Relaxed structures: Fm-3m KBr(100) on P63/m LaBr3(11-20)

3 cells of KBr(100) on 1 of LaBr3(11-20), with [011] along [0001]; the film is strained by −0.5% and −2.4% in the plane and +0.5% along its normal. The learned potential PET-MAD placed the film on the substrate, for up to three pairs of terminations. DFT then relaxed up to 6 Å on each side of the interface, with the rest of the substrate held and the rest of the film rigid, and the same atoms of each slab alone.

The interface (48 Br, 18 K and 10 La atoms), relaxed in r2SCAN+rVV10:
76
Lattice="4.5152 0 0 0 13.8097 0 0 0 53.76" pbc="T T F"
Br 3.391 11.429 7.31
Br 1.132 0.563 8.018
Br 1.131 4.007 8.28
La 1.127 11.553 9.317
La 3.385 2.316 9.38
Br 3.39 9.52 10.156
Br 3.386 13.232 10.593
Br 3.388 4.839 11.171
Br 1.131 2.053 11.463
Br 1.13 7.487 12.054
Br 1.128 11.137 12.447
La 1.129 4.603 13.293
La 3.386 9.207 13.293
Br 3.386 2.658 14.14
Br 3.386 6.309 14.555
Br 3.386 11.747 15.172
Br 1.129 8.967 15.402
Br 1.129 0.595 16.018
Br 1.129 4.247 16.433
La 3.386 2.302 17.28
La 1.129 11.508 17.28
Br 3.386 9.563 18.127
Br 3.386 13.214 18.541
Br 3.386 4.843 19.158
Br 1.129 2.062 19.388
Br 1.129 7.5 20.005
Br 1.129 11.152 20.419
La 1.129 4.603 21.266
La 3.386 9.207 21.266
Br 3.386 2.647 22.099
Br 3.386 6.318 22.511
Br 3.387 11.746 23.108
Br 1.128 8.958 23.404
Br 1.13 0.537 23.922
Br 1.13 4.282 24.391
La 3.387 2.227 25.192
La 1.129 11.483 25.197
Br 3.387 9.777 26.296
Br 3.386 13.251 26.557
Br 1.129 2.347 27.193
Br 3.384 6.842 29.935
K 1.127 9.139 29.983
Br 3.384 11.463 29.977
K 1.127 13.797 30.028
K 1.127 4.545 30.059
Br 3.385 2.259 30.164
K 3.379 2.254 33.348
Br 1.122 4.568 33.314
K 3.379 6.861 33.261
Br 1.121 9.159 33.264
K 3.379 11.462 33.274
Br 1.122 13.755 33.301
Br 3.375 2.255 36.575
K 1.117 4.557 36.575
Br 3.375 6.859 36.575
K 1.117 9.16 36.575
Br 3.375 11.462 36.575
K 1.117 13.763 36.575
K 3.375 2.255 39.863
Br 1.117 4.557 39.863
K 3.375 6.859 39.863
Br 1.117 9.16 39.863
K 3.375 11.462 39.863
Br 1.117 13.763 39.863
Br 3.381 2.261 43.139
Br 3.381 6.864 43.139
Br 3.381 11.467 43.139
K 1.125 4.562 43.151
K 1.125 9.165 43.151
K 1.125 13.769 43.151
K 3.376 2.257 46.411
Br 1.117 4.56 46.437
K 3.376 6.86 46.411
Br 1.117 9.164 46.437
K 3.376 11.464 46.411
Br 1.117 13.767 46.437

The strained slab of Fm-3m KBr(100) alone (18 Br and 18 K atoms), relaxed in r2SCAN+rVV10:
36
Lattice="4.5152 0 0 0 13.8097 0 0 0 30.24" pbc="T T F"
Br 3.404 2.249 6.91
K 1.144 4.549 6.942
Br 3.403 6.854 6.911
K 1.149 9.15 6.933
Br 3.398 11.457 6.902
K 1.149 13.757 6.938
K 3.367 2.254 10.185
Br 1.107 4.557 10.208
K 3.372 6.858 10.195
Br 1.113 9.161 10.207
K 3.365 11.461 10.193
Br 1.112 13.765 10.206
Br 3.367 2.253 13.476
K 1.11 4.555 13.476
Br 3.367 6.856 13.476
K 1.11 9.158 13.476
Br 3.367 11.46 13.476
K 1.11 13.761 13.476
K 3.367 2.253 16.764
Br 1.11 4.555 16.764
K 3.367 6.856 16.764
Br 1.11 9.158 16.764
K 3.367 11.46 16.764
Br 1.11 13.761 16.764
Br 3.373 2.258 20.04
Br 3.373 6.862 20.04
Br 3.373 11.465 20.04
K 1.118 4.56 20.052
K 1.118 9.163 20.052
K 1.118 13.767 20.052
K 3.369 2.255 23.312
Br 1.11 4.558 23.338
K 3.369 6.858 23.312
Br 1.11 9.161 23.338
K 3.369 11.461 23.312
Br 1.11 13.764 23.338
